Relaxed structures: Pm-3m YMg(100) on P-62m CaP(10-10)

6 cells of YMg(100) on 2 of CaP(10-10), with [010] along [1-210]; the film is strained by +0.3% and +0.0% in the plane and −0.1% along its normal. The learned potential PET-MAD placed the film on the substrate, for up to three pairs of terminations. DFT then relaxed up to 6 Å on each side of the interface, with the rest of the substrate held and the rest of the film rigid, and the same atoms of each slab alone.

The interface (48 Ca, 24 Mg, 48 P and 24 Y atoms), relaxed in r2SCAN+rVV10:
144
Lattice="0 7.626 0 -11.4084 0 0 0 0 53.76" pbc="T T F"
Ca -8.556 5.466 6.964
Ca -2.852 5.466 6.964
P -10.304 7.566 6.998
P -6.817 7.575 6.997
P -4.599 7.566 6.998
P -1.113 7.575 6.997
Ca -5.704 2.434 7.24
Ca 0.001 2.434 7.24
Ca -8.556 1.046 9.132
Ca -2.852 1.046 9.132
P -9.682 3.79 9.084
P -7.43 3.786 9.081
P -3.978 3.79 9.084
P -1.726 3.786 9.081
Ca -5.707 6.144 9.2
Ca -0.003 6.144 9.2
Ca -5.704 2.622 11.194
Ca 0 2.622 11.194
P -10.261 0 11.344
P -6.852 0 11.344
P -4.557 0 11.344
P -1.147 0 11.344
Ca -8.556 5.176 11.504
Ca -2.852 5.176 11.504
Ca -8.556 1.363 13.386
Ca -2.852 1.363 13.386
P -10.261 3.813 13.546
P -6.852 3.813 13.546
P -4.557 3.813 13.546
P -1.147 3.813 13.546
Ca -5.704 6.451 13.713
Ca 0 6.451 13.713
P -9.674 0 15.747
P -7.439 0 15.747
P -3.97 0 15.747
P -1.734 0 15.747
Ca -5.704 2.349 15.747
Ca 0 2.349 15.747
Ca -8.556 4.9 15.747
Ca -2.852 4.9 15.747
Ca -5.704 6.451 17.782
Ca 0 6.451 17.782
P -10.261 3.813 17.948
P -6.852 3.813 17.948
P -4.557 3.813 17.948
P -1.147 3.813 17.948
Ca -8.556 1.363 18.108
Ca -2.852 1.363 18.108
Ca -8.556 5.176 19.991
Ca -2.852 5.176 19.991
P -10.261 0 20.15
P -6.852 0 20.15
P -4.557 0 20.15
P -1.147 0 20.15
Ca -5.704 2.638 20.317
Ca 0 2.638 20.317
Ca -8.556 1.087 22.351
Ca -2.852 1.087 22.351
P -9.674 3.813 22.351
P -7.439 3.813 22.351
P -3.97 3.813 22.351
P -1.734 3.813 22.351
Ca -5.704 6.162 22.351
Ca 0 6.162 22.351
Ca -5.704 2.638 24.386
Ca 0 2.638 24.386
P -10.261 0 24.553
P -6.852 0 24.553
P -4.557 0 24.553
P -1.147 0 24.553
Ca -8.556 5.176 24.712
Ca -2.852 5.176 24.712
Ca -8.555 1.387 26.527
Ca -2.851 1.371 26.569
P -10.267 3.792 26.803
P -6.843 3.792 26.803
P -4.541 3.79 26.806
P -1.16 3.79 26.807
Ca -5.68 6.414 26.861
Ca -0.021 6.414 26.861
P -9.67 7.578 28.766
P -7.437 7.578 28.766
P -3.969 7.606 28.869
P -1.73 7.606 28.868
Ca -8.553 4.851 29.007
Ca -5.691 2.38 29.059
Ca -0.007 2.381 29.059
Ca -2.849 4.905 29.062
Ca -11.306 6.489 30.791
Ca -5.8 6.489 30.791
Ca -8.554 1.409 30.865
Ca -2.846 1.295 31.141
P -4.584 3.816 31.353
P -1.108 3.817 31.357
P -6.951 3.806 31.549
P -10.15 3.808 31.552
Y -8.547 5.553 33.28
Y -5.163 1.939 33.434
Y -0.52 1.937 33.433
Y -4.714 5.427 33.642
Y -0.96 5.426 33.646
Y -8.545 2.192 33.782
Mg -2.839 0.136 35.143
Mg -2.839 3.531 35.439
Mg -10.366 7.464 35.371
Mg -6.72 7.462 35.369
Mg -10.412 3.846 35.628
Mg -6.674 3.849 35.626
Y -4.791 1.79 37.278
Y -0.886 1.79 37.279
Y -4.661 5.715 37.27
Y -1.015 5.715 37.271
Y -8.542 1.778 37.358
Y -8.543 5.676 37.378
Mg -10.444 3.744 39.2
Mg -6.641 3.744 39.2
Mg -2.838 3.744 39.2
Mg -10.444 7.557 39.2
Mg -6.641 7.557 39.2
Mg -2.838 7.557 39.2
Y -8.543 1.837 41.1
Y -4.74 1.837 41.1
Y -0.937 1.837 41.1
Y -8.543 5.65 41.1
Y -4.74 5.65 41.1
Y -0.937 5.65 41.1
Mg -10.443 3.743 42.97
Mg -6.64 3.743 42.97
Mg -2.837 3.743 42.97
Mg -10.443 7.556 42.97
Mg -6.64 7.556 42.97
Mg -2.837 7.556 42.97
Y -8.545 1.837 44.878
Y -4.742 1.837 44.878
Y -0.939 1.837 44.878
Y -8.545 5.65 44.878
Y -4.742 5.65 44.878
Y -0.939 5.65 44.878
Mg -10.444 3.743 46.818
Mg -6.641 3.743 46.818
Mg -2.839 3.743 46.818
Mg -10.444 7.556 46.818
Mg -6.641 7.556 46.818
Mg -2.839 7.556 46.818

The strained slab of Pm-3m YMg(100) alone (24 Mg and 24 Y atoms), relaxed in r2SCAN+rVV10:
48
Lattice="0 7.626 0 -11.4084 0 0 0 0 26.88" pbc="T T F"
Y -8.532 1.893 6.816
Y -4.729 1.893 6.815
Y -0.927 1.893 6.817
Y -8.532 5.707 6.817
Y -4.73 5.707 6.816
Y -0.926 5.707 6.816
Mg -10.433 3.8 8.627
Mg -6.631 3.799 8.626
Mg -2.828 3.8 8.626
Mg -10.433 7.612 8.627
Mg -6.63 7.614 8.626
Mg -2.828 7.612 8.627
Y -8.532 1.893 10.511
Y -4.728 1.893 10.511
Y -0.926 1.893 10.511
Y -8.531 5.706 10.511
Y -4.73 5.706 10.511
Y -0.926 5.706 10.511
Mg -10.433 3.799 12.433
Mg -6.63 3.799 12.433
Mg -2.827 3.799 12.433
Mg -10.433 7.612 12.433
Mg -6.63 7.612 12.433
Mg -2.827 7.612 12.433
Y -8.531 1.893 14.333
Y -4.729 1.893 14.333
Y -0.926 1.893 14.333
Y -8.531 5.705 14.333
Y -4.729 5.705 14.333
Y -0.926 5.705 14.333
Mg -10.432 3.799 16.203
Mg -6.629 3.799 16.203
Mg -2.826 3.799 16.203
Mg -10.432 7.612 16.203
Mg -6.629 7.612 16.203
Mg -2.826 7.612 16.203
Y -8.534 1.892 18.111
Y -4.731 1.892 18.111
Y -0.928 1.892 18.111
Y -8.534 5.705 18.111
Y -4.731 5.705 18.111
Y -0.928 5.705 18.111
Mg -10.433 3.798 20.05
Mg -6.63 3.798 20.05
Mg -2.828 3.798 20.05
Mg -10.433 7.611 20.05
Mg -6.63 7.611 20.05
Mg -2.828 7.611 20.05

The interface (48 Ca, 24 Mg, 48 P and 24 Y atoms), relaxed in r2SCAN+rVV10:
144
Lattice="0 7.626 0 -11.4084 0 0 0 0 53.76" pbc="T T F"
Ca -8.556 5.466 6.978
Ca -2.852 5.466 6.978
P -10.304 7.566 7.012
P -6.817 7.575 7.011
P -4.599 7.566 7.012
P -1.113 7.575 7.011
Ca -5.704 2.434 7.254
Ca 0.001 2.434 7.254
Ca -8.556 1.046 9.146
Ca -2.852 1.046 9.146
P -9.682 3.79 9.098
P -7.43 3.786 9.095
P -3.978 3.79 9.098
P -1.726 3.786 9.095
Ca -5.707 6.144 9.214
Ca -0.003 6.144 9.214
Ca -5.704 2.622 11.208
Ca 0 2.622 11.208
P -10.261 0 11.358
P -6.852 0 11.358
P -4.557 0 11.358
P -1.147 0 11.358
Ca -8.556 5.176 11.518
Ca -2.852 5.176 11.518
Ca -8.556 1.363 13.4
Ca -2.852 1.363 13.4
P -10.261 3.813 13.56
P -6.852 3.813 13.56
P -4.557 3.813 13.56
P -1.147 3.813 13.56
Ca -5.704 6.451 13.726
Ca 0 6.451 13.726
P -9.674 0 15.761
P -7.439 0 15.761
P -3.97 0 15.761
P -1.734 0 15.761
Ca -5.704 2.349 15.761
Ca 0 2.349 15.761
Ca -8.556 4.9 15.761
Ca -2.852 4.9 15.761
Ca -5.704 6.451 17.796
Ca 0 6.451 17.796
P -10.261 3.813 17.963
P -6.852 3.813 17.963
P -4.557 3.813 17.963
P -1.147 3.813 17.963
Ca -8.556 1.363 18.122
Ca -2.852 1.363 18.122
Ca -8.556 5.176 20.005
Ca -2.852 5.176 20.005
P -10.261 0 20.164
P -6.852 0 20.164
P -4.557 0 20.164
P -1.147 0 20.164
Ca -5.704 2.638 20.331
Ca 0 2.638 20.331
Ca -8.556 1.087 22.365
Ca -2.852 1.087 22.365
P -9.674 3.813 22.365
P -7.439 3.813 22.365
P -3.97 3.813 22.365
P -1.734 3.813 22.365
Ca -5.704 6.162 22.365
Ca 0 6.162 22.365
Ca -5.704 2.638 24.4
Ca 0 2.638 24.4
P -10.261 0 24.567
P -6.852 0 24.567
P -4.557 0 24.567
P -1.147 0 24.567
Ca -8.556 5.176 24.726
Ca -2.852 5.176 24.726
Ca -8.56 1.363 26.603
Ca -2.848 1.363 26.603
P -10.256 3.82 26.733
P -6.857 3.821 26.74
P -4.55 3.821 26.74
P -1.151 3.82 26.733
Ca -5.703 6.446 26.933
Ca 0.001 6.45 26.945
Ca -5.703 2.329 28.877
Ca 0.001 2.323 28.887
Ca -8.579 4.932 28.938
Ca -2.827 4.933 28.938
P -9.68 0 29.01
P -7.435 0.009 28.974
P -3.971 0.009 28.974
P -1.727 0 29.01
P -10.284 3.789 31.025
P -1.121 3.789 31.025
P -6.834 3.854 31.028
P -4.571 3.854 31.027
Ca -5.703 6.401 30.981
Ca -11.406 6.4 31.119
Ca -8.49 1.546 31.217
Ca -2.916 1.546 31.218
Mg -9.047 4.289 33.206
Mg -2.354 4.289 33.207
Mg -5.699 3.652 33.407
Mg -9.327 7.481 33.835
Mg -2.073 7.481 33.836
Mg -5.697 0.221 33.871
Y -11.403 2.025 35.247
Y -11.404 5.736 35.499
Y -7.644 2.046 35.6
Y -3.754 2.047 35.602
Y -7.528 5.711 35.7
Y -3.87 5.71 35.701
Mg -9.562 0.08 37.368
Mg -5.699 0.123 37.444
Mg -1.837 0.08 37.368
Mg -9.578 3.839 37.493
Mg -1.82 3.839 37.494
Mg -5.7 3.811 37.579
Y -11.403 1.955 39.345
Y -7.601 1.955 39.345
Y -3.798 1.955 39.345
Y -11.403 5.768 39.345
Y -7.601 5.768 39.345
Y -3.798 5.768 39.345
Mg -9.502 0.048 41.245
Mg -5.699 0.048 41.245
Mg -1.896 0.048 41.245
Mg -9.502 3.861 41.245
Mg -5.699 3.861 41.245
Mg -1.896 3.861 41.245
Y -7.605 1.957 43.135
Y -3.802 1.957 43.135
Y 0.001 1.957 43.135
Y -7.605 5.77 43.135
Y -3.802 5.77 43.135
Y 0.001 5.77 43.135
Mg -9.503 0.051 45.028
Mg -5.7 0.051 45.028
Mg -1.897 0.051 45.028
Mg -9.503 3.864 45.028
Mg -5.7 3.864 45.028
Mg -1.897 3.864 45.028
Y -11.406 1.957 46.851
Y -7.604 1.957 46.851
Y -3.801 1.957 46.851
Y -11.406 5.77 46.851
Y -7.604 5.77 46.851
Y -3.801 5.77 46.851

The strained slab of Pm-3m YMg(100) alone (24 Mg and 24 Y atoms), relaxed in r2SCAN+rVV10:
48
Lattice="0 7.626 0 -11.4084 0 0 0 0 26.88" pbc="T T F"
Mg -9.521 0.048 6.758
Mg -5.67 0.043 6.763
Mg -1.905 0.045 6.767
Mg -9.516 3.874 6.76
Mg -5.681 3.878 6.763
Mg -1.896 3.878 6.765
Y -7.6 1.961 8.743
Y -7.602 5.774 8.749
Y -11.4 1.96 8.758
Y -3.799 1.963 8.764
Y -11.401 5.775 8.764
Y -3.797 5.773 8.768
Mg -9.496 0.057 10.671
Mg -5.705 0.056 10.671
Mg -1.894 0.058 10.675
Mg -9.497 3.866 10.67
Mg -5.705 3.867 10.671
Mg -1.893 3.865 10.676
Y -11.402 1.962 12.55
Y -7.6 1.962 12.55
Y -3.797 1.962 12.55
Y -11.402 5.775 12.55
Y -7.6 5.775 12.55
Y -3.797 5.775 12.55
Mg -9.501 0.056 14.45
Mg -5.698 0.056 14.45
Mg -1.895 0.056 14.45
Mg -9.501 3.869 14.45
Mg -5.698 3.869 14.45
Mg -1.895 3.869 14.45
Y -11.406 1.965 16.34
Y -7.604 1.965 16.34
Y -3.801 1.965 16.34
Y -11.406 5.778 16.34
Y -7.604 5.778 16.34
Y -3.801 5.778 16.34
Mg -9.502 0.059 18.233
Mg -5.699 0.059 18.233
Mg -1.896 0.059 18.233
Mg -9.502 3.872 18.233
Mg -5.699 3.872 18.233
Mg -1.896 3.872 18.233
Y -11.405 1.964 20.056
Y -7.602 1.964 20.056
Y -3.8 1.964 20.056
Y -11.405 5.777 20.056
Y -7.602 5.777 20.056
Y -3.8 5.777 20.056
